Relaxed structures: bilayer CuTe2I

The layers stand free in vacuum.

One layer alone (2 Cu, 2 I and 4 Te atoms), relaxed in r2SCAN+rVV10:
8
Lattice="5.1117 0.015 0 0.0265 8.553 0 0 0 25.92" pbc="T T F"
I 2.075 4.362 14.166
Te 4.161 1.38 14.689
Te 5.101 7.359 14.689
Cu 0.782 2.826 15.842
Cu 3.367 5.898 15.842
Te 2.52 1.371 16.993
Te 1.63 7.354 16.992
I 4.631 4.37 17.535
